Relaxed structures: Fd-3m HfMo2(100) on Fm-3m Cu(100)

2 cells of HfMo2(100) on 9 of Cu(100), with [010] along [011]; the film is strained by +0.5% and +0.5% in the plane and −0.5% along its normal. The learned potential PET-MAD placed the film on the substrate, for up to three pairs of terminations. DFT then relaxed up to 6 Å on each side of the interface, with the rest of the substrate held and the rest of the film rigid, and the same atoms of each slab alone.

The interface (63 Cu, 14 Hf and 28 Mo atoms), relaxed in r2SCAN+rVV10:
105
Lattice="7.5718 0 0 0 7.5718 0 0 0 38.4" pbc="T T F"
Cu 0 2.523 7.228
Cu 2.524 2.523 7.228
Cu 5.048 2.523 7.228
Cu 0 5.047 7.228
Cu 2.524 5.047 7.228
Cu 5.048 5.047 7.228
Cu 0 7.57 7.228
Cu 2.524 7.57 7.228
Cu 5.048 7.57 7.228
Cu 1.261 1.261 8.946
Cu 3.785 1.261 8.946
Cu 6.309 1.261 8.946
Cu 1.261 3.784 8.946
Cu 3.785 3.784 8.946
Cu 6.309 3.784 8.946
Cu 1.261 6.308 8.946
Cu 3.785 6.308 8.946
Cu 6.309 6.308 8.946
Cu 0.001 0.001 10.723
Cu 2.525 0.001 10.723
Cu 5.048 0.001 10.723
Cu 0.001 2.525 10.723
Cu 2.525 2.525 10.723
Cu 5.048 2.525 10.723
Cu 0.001 5.049 10.723
Cu 2.525 5.049 10.723
Cu 5.048 5.049 10.723
Cu 1.262 1.262 12.477
Cu 3.786 1.262 12.477
Cu 6.31 1.262 12.477
Cu 1.262 3.786 12.477
Cu 3.786 3.786 12.477
Cu 6.31 3.786 12.477
Cu 1.262 6.31 12.477
Cu 3.786 6.31 12.477
Cu 6.31 6.31 12.477
Cu 2.482 2.566 14.25
Cu 5.081 2.555 14.231
Cu 2.493 7.54 14.231
Cu 7.552 2.545 14.27
Cu 0 5.048 14.271
Cu 5.071 5.028 14.27
Cu 2.503 5.067 14.27
Cu 0.019 7.549 14.27
Cu 5.091 7.529 14.251
Cu 3.787 1.262 15.775
Cu 6.341 1.249 16.016
Cu 1.234 1.272 16.013
Cu 3.777 3.813 16.014
Cu 1.188 3.86 16.045
Cu 3.799 6.278 16.015
Cu 6.387 6.233 16.051
Cu 6.263 3.739 16.194
Cu 1.309 6.357 16.192
Cu 2.796 0.274 17.662
Cu 4.773 2.25 17.668
Cu 2.422 2.625 17.662
Cu 5.147 7.47 17.659
Cu 0.062 2.45 17.945
Cu 0.006 5.043 17.945
Cu 2.598 4.987 17.944
Cu 7.512 0.068 17.966
Cu 4.98 5.107 17.965
Hf 5.844 3.296 19.613
Hf 1.758 6.781 19.613
Mo 4.725 0.334 20.084
Mo 2.884 2.175 20.079
Mo 1.131 3.923 20.119
Mo 6.474 6.151 20.128
Hf 0.018 1.253 21.174
Hf 3.804 5.038 21.174
Mo 2.858 0.306 22.076
Mo 4.75 2.197 22.076
Mo 6.683 4.131 22.078
Mo 0.925 5.945 22.078
Hf 1.922 3.134 22.979
Hf 5.687 6.94 22.98
Mo 0.967 0.309 23.944
Mo 6.644 2.193 23.945
Mo 4.747 4.089 23.944
Mo 2.863 5.984 23.945
Hf 3.806 1.251 24.875
Hf 0.02 5.037 24.875
Mo 6.645 0.305 25.81
Mo 0.965 2.197 25.812
Mo 2.859 4.091 25.81
Mo 4.751 5.983 25.812
Hf 5.701 3.146 26.743
Hf 1.915 6.932 26.743
Mo 4.754 0.304 27.69
Mo 2.86 2.2 27.684
Mo 0.968 4.09 27.69
Mo 6.646 5.986 27.684
Hf 0.022 1.255 28.572
Hf 3.808 5.04 28.572
Mo 2.864 0.313 29.554
Mo 4.748 2.196 29.555
Mo 6.65 4.099 29.554
Mo 0.962 5.981 29.555
Hf 1.92 3.154 30.407
Hf 5.705 6.939 30.407
Mo 0.851 0.431 31.261
Mo 6.794 2.06 31.259
Mo 4.637 4.217 31.261
Mo 3.008 5.846 31.259

The strained slab of Fd-3m HfMo2(100) alone (14 Hf and 28 Mo atoms), relaxed in r2SCAN+rVV10:
42
Lattice="7.5718 0 0 0 7.5718 0 0 0 25.6" pbc="T T F"
Hf 1.891 6.894 6.893
Hf 5.877 3.308 6.967
Mo 4.689 0.356 7.592
Mo 2.93 2.12 7.592
Mo 1.207 4.072 7.699
Mo 6.641 6.212 7.695
Hf 0.041 1.269 8.591
Hf 3.84 5.043 8.59
Mo 0.947 5.949 9.412
Mo 2.871 0.301 9.501
Mo 4.793 2.223 9.501
Mo 6.671 4.101 9.461
Hf 1.948 3.135 10.393
Hf 5.705 6.949 10.393
Mo 0.999 0.29 11.351
Mo 6.666 2.188 11.359
Mo 4.758 4.096 11.359
Mo 2.861 6 11.351
Hf 3.816 1.245 12.281
Hf 0.031 5.031 12.281
Mo 6.656 0.299 13.215
Mo 0.976 2.192 13.217
Mo 2.87 4.085 13.215
Mo 4.762 5.978 13.217
Hf 5.712 3.141 14.148
Hf 1.926 6.927 14.148
Mo 4.765 0.298 15.096
Mo 2.87 2.194 15.089
Mo 0.979 4.084 15.096
Mo 6.656 5.98 15.089
Hf 0.033 1.249 15.978
Hf 3.819 5.035 15.978
Mo 2.875 0.308 16.959
Mo 4.758 2.19 16.96
Mo 6.661 4.094 16.959
Mo 0.973 5.976 16.96
Hf 1.93 3.148 17.812
Hf 5.716 6.934 17.812
Mo 0.861 0.426 18.666
Mo 6.805 2.054 18.664
Mo 4.647 4.212 18.666
Mo 3.019 5.84 18.664

The interface (63 Cu, 14 Hf and 28 Mo atoms), relaxed in r2SCAN+rVV10:
105
Lattice="7.5718 0 0 0 7.5718 0 0 0 38.4" pbc="T T F"
Cu 0 2.523 7.08
Cu 2.524 2.523 7.08
Cu 5.048 2.523 7.08
Cu 0 5.047 7.08
Cu 2.524 5.047 7.08
Cu 5.048 5.047 7.08
Cu 0 7.57 7.08
Cu 2.524 7.57 7.08
Cu 5.048 7.57 7.08
Cu 1.261 1.261 8.799
Cu 3.785 1.261 8.799
Cu 6.309 1.261 8.799
Cu 1.261 3.784 8.799
Cu 3.785 3.784 8.799
Cu 6.309 3.784 8.799
Cu 1.261 6.308 8.799
Cu 3.785 6.308 8.799
Cu 6.309 6.308 8.799
Cu 0.001 0.001 10.576
Cu 2.525 0.001 10.576
Cu 5.048 0.001 10.576
Cu 0.001 2.525 10.576
Cu 2.525 2.525 10.576
Cu 5.048 2.525 10.576
Cu 0.001 5.049 10.576
Cu 2.525 5.049 10.576
Cu 5.048 5.049 10.576
Cu 1.262 1.262 12.33
Cu 3.786 1.262 12.33
Cu 6.31 1.262 12.33
Cu 1.262 3.786 12.33
Cu 3.786 3.786 12.33
Cu 6.31 3.786 12.33
Cu 1.262 6.31 12.33
Cu 3.786 6.31 12.33
Cu 6.31 6.31 12.33
Cu 0.019 0.006 14.115
Cu 5.048 -0.001 14.063
Cu 5.054 2.542 14.115
Cu 2.468 2.581 14.114
Cu 0.056 4.992 14.113
Cu 5.041 5.028 14.115
Cu 2.505 7.566 14.115
Cu 7.542 2.494 14.179
Cu 2.554 5.079 14.181
Cu 3.708 1.338 15.721
Cu 6.387 6.231 15.721
Cu 6.142 1.092 15.949
Cu 1.214 1.239 15.948
Cu 6.285 3.737 15.946
Cu 1.309 6.336 15.948
Cu 1.26 3.789 15.962
Cu 3.81 3.832 15.95
Cu 3.955 6.477 15.95
Cu 7.352 2.306 17.538
Cu 2.741 5.267 17.539
Cu 2.745 0.434 17.687
Cu 4.611 2.296 17.689
Cu 5.491 5.266 17.691
Cu 7.347 7.126 17.693
Cu 2.168 2.879 18.105
Cu 0.368 4.678 18.13
Cu 5.04 7.565 18.945
Mo 0.548 0.975 19.589
Mo 6.018 3.076 19.59
Mo 4.072 4.495 19.589
Mo 1.967 6.6 19.591
Hf 3.259 1.785 20.41
Hf 6.827 5.788 20.412
Mo 5.984 0.941 21.348
Mo 0.313 2.842 21.314
Mo 2.202 4.731 21.314
Mo 4.101 6.63 21.348
Hf 1.257 0.001 22.317
Hf 5.043 3.786 22.317
Mo 4.093 0.951 23.242
Mo 2.193 2.851 23.212
Mo 0.321 4.722 23.212
Mo 5.993 6.622 23.243
Hf 6.942 1.9 24.169
Hf 3.144 5.673 24.169
Mo 2.204 0.947 25.105
Mo 4.097 2.84 25.106
Mo 5.99 4.733 25.105
Mo 0.311 6.625 25.106
Hf 5.045 0.001 26.043
Hf 1.259 3.787 26.043
Mo 0.313 0.944 26.974
Mo 5.99 2.84 26.974
Mo 4.099 4.73 26.974
Mo 2.204 6.626 26.974
Hf 3.153 1.897 27.907
Hf 6.939 5.683 27.907
Mo 5.996 0.954 28.827
Mo 0.316 2.843 28.817
Mo 2.21 4.74 28.827
Mo 4.102 6.628 28.817
Hf 1.268 0.011 29.733
Hf 5.054 3.797 29.733
Mo 4.048 1.005 30.643
Mo 2.27 2.785 30.647
Mo 0.262 4.791 30.643
Mo 6.056 6.571 30.647
Hf 6.966 1.921 31.387
Hf 3.18 5.706 31.387

The strained slab of Fd-3m HfMo2(100) alone (14 Hf and 28 Mo atoms), relaxed in r2SCAN+rVV10:
42
Lattice="7.5718 0 0 0 7.5718 0 0 0 25.6" pbc="T T F"
Mo 0.461 0.783 6.922
Mo 2.036 6.781 6.921
Mo 5.919 2.898 7.03
Mo 4.152 4.668 7.029
Hf 3.132 1.876 7.784
Hf 6.94 5.685 7.784
Mo 5.969 0.936 8.658
Mo 0.312 2.851 8.658
Mo 2.19 4.714 8.657
Mo 4.104 6.629 8.658
Hf 5.036 3.783 9.631
Hf 1.251 7.568 9.649
Mo 4.09 0.944 10.558
Mo 2.198 2.836 10.558
Mo 0.304 4.73 10.558
Mo 5.984 6.621 10.559
Hf 6.938 1.882 11.514
Hf 3.137 5.684 11.514
Mo 2.198 0.944 12.436
Mo 4.09 2.836 12.437
Mo 5.984 4.729 12.436
Mo 0.305 6.622 12.437
Hf 1.253 3.783 13.374
Hf 5.038 7.569 13.374
Mo 0.307 0.94 14.305
Mo 5.984 2.837 14.305
Mo 4.093 4.726 14.305
Mo 2.198 6.623 14.305
Hf 3.147 1.894 15.238
Hf 6.933 5.68 15.238
Mo 0.31 2.839 16.148
Mo 4.096 6.625 16.148
Mo 5.99 0.951 16.158
Mo 2.204 4.737 16.158
Hf 1.262 0.008 17.063
Hf 5.048 3.793 17.063
Mo 4.042 1.001 17.974
Mo 2.264 2.782 17.978
Mo 0.256 4.787 17.974
Mo 6.05 6.568 17.978
Hf 6.96 1.917 18.718
Hf 3.174 5.703 18.718

The interface (63 Cu, 14 Hf and 28 Mo atoms), relaxed in r2SCAN+rVV10:
105
Lattice="7.5718 0 0 0 7.5718 0 0 0 38.4" pbc="T T F"
Cu 0 2.523 6.981
Cu 2.524 2.523 6.981
Cu 5.048 2.523 6.981
Cu 0 5.047 6.981
Cu 2.524 5.047 6.981
Cu 5.048 5.047 6.981
Cu 0 7.57 6.981
Cu 2.524 7.57 6.981
Cu 5.048 7.57 6.981
Cu 1.261 1.261 8.699
Cu 3.785 1.261 8.699
Cu 6.309 1.261 8.699
Cu 1.261 3.784 8.699
Cu 3.785 3.784 8.699
Cu 6.309 3.784 8.699
Cu 1.261 6.308 8.699
Cu 3.785 6.308 8.699
Cu 6.309 6.308 8.699
Cu 0.001 0.001 10.477
Cu 2.525 0.001 10.477
Cu 5.048 0.001 10.477
Cu 0.001 2.525 10.477
Cu 2.525 2.525 10.477
Cu 5.048 2.525 10.477
Cu 0.001 5.049 10.477
Cu 2.525 5.049 10.477
Cu 5.048 5.049 10.477
Cu 1.262 1.262 12.231
Cu 3.786 1.262 12.231
Cu 6.31 1.262 12.231
Cu 1.262 3.786 12.231
Cu 3.786 3.786 12.231
Cu 6.31 3.786 12.231
Cu 1.262 6.31 12.231
Cu 3.786 6.31 12.231
Cu 6.31 6.31 12.231
Cu 2.521 2.519 14.02
Cu 5.079 2.528 14.022
Cu 7.54 2.52 14.026
Cu 2.529 5.079 14.021
Cu 5.091 5.092 14.01
Cu 7.552 5.072 14.013
Cu 2.521 7.54 14.027
Cu 7.529 7.53 14.018
Cu 5.072 7.552 14.016
Cu 1.192 1.192 15.686
Cu 3.825 1.222 15.727
Cu 1.224 3.822 15.723
Cu 3.846 3.846 15.664
Cu 6.267 1.141 15.82
Cu 6.348 3.94 15.818
Cu 1.137 6.264 15.817
Cu 3.937 6.346 15.82
Cu 6.326 6.33 16.315
Cu 2.52 2.517 17.199
Cu 5.085 2.661 17.349
Cu 7.522 2.425 17.358
Cu 2.656 5.08 17.35
Cu 2.419 7.517 17.355
Cu 0.293 4.77 18.036
Cu 4.755 0.307 18.053
Cu 5.333 5.342 18.523
Cu 7.234 7.242 18.586
Mo 1.448 1.443 19.178
Mo 3.566 3.562 19.194
Hf 6.278 2.486 19.768
Hf 2.488 6.275 19.768
Mo 3.476 1.503 20.646
Mo 1.509 3.469 20.641
Mo 7.17 5.373 20.562
Mo 5.369 7.175 20.566
Hf 0.556 0.553 21.627
Hf 4.421 4.419 21.641
Mo 5.331 1.528 22.528
Mo 7.225 3.446 22.527
Mo 1.529 5.323 22.523
Mo 3.446 7.217 22.53
Hf 6.279 6.271 23.447
Hf 2.492 2.485 23.461
Mo 7.224 1.543 24.415
Mo 5.332 3.427 24.404
Mo 3.433 5.327 24.415
Mo 1.549 7.219 24.404
Hf 4.389 0.589 25.348
Hf 0.603 4.375 25.348
Mo 1.548 1.535 26.284
Mo 3.442 3.429 26.283
Mo 5.334 5.321 26.284
Mo 7.228 7.215 26.283
Hf 6.288 2.479 27.208
Hf 2.502 6.265 27.208
Mo 3.444 1.534 28.109
Mo 7.23 5.32 28.109
Mo 1.545 3.43 28.181
Mo 5.331 7.216 28.181
Hf 0.605 0.588 29.067
Hf 4.391 4.374 29.067
Mo 5.329 1.553 30.028
Mo 7.207 3.433 30.032
Mo 1.543 5.338 30.028
Mo 3.421 7.219 30.032
Hf 2.539 2.442 30.769
Hf 6.325 6.227 30.769
Mo 5.354 3.404 31.535
Mo 1.568 7.19 31.535

The strained slab of Fd-3m HfMo2(100) alone (14 Hf and 28 Mo atoms), relaxed in r2SCAN+rVV10:
42
Lattice="7.5718 0 0 0 7.5718 0 0 0 25.6" pbc="T T F"
Mo 1.415 1.414 6.569
Mo 3.556 3.556 6.567
Hf 6.27 2.491 7.333
Hf 2.484 6.276 7.333
Mo 3.43 1.544 8
Mo 1.535 3.439 7.997
Mo 7.196 5.353 8.117
Mo 5.352 7.196 8.124
Hf 0.57 0.579 9.052
Hf 4.397 4.405 9.051
Mo 5.325 1.529 9.976
Mo 7.218 3.448 9.979
Mo 1.527 5.328 9.978
Mo 3.446 7.222 9.975
Hf 2.484 2.492 10.895
Hf 6.274 6.272 10.896
Mo 7.221 1.557 11.849
Mo 5.319 3.424 11.839
Mo 3.418 5.326 11.849
Mo 1.552 7.227 11.839
Hf 4.38 0.595 12.784
Hf 0.595 4.381 12.784
Mo 1.54 1.541 13.72
Mo 3.434 3.435 13.718
Mo 5.326 5.327 13.72
Mo 7.22 7.221 13.718
Hf 6.28 2.485 14.644
Hf 2.494 6.271 14.644
Mo 3.436 1.54 15.545
Mo 7.221 5.326 15.545
Mo 1.537 3.436 15.617
Mo 5.323 7.222 15.617
Hf 0.597 0.594 16.503
Hf 4.383 4.38 16.503
Mo 5.321 1.559 17.464
Mo 7.198 3.439 17.467
Mo 1.535 5.345 17.464
Mo 3.413 7.225 17.467
Hf 2.531 2.448 18.204
Hf 6.317 6.233 18.204
Mo 5.345 3.41 18.971
Mo 1.56 7.196 18.971
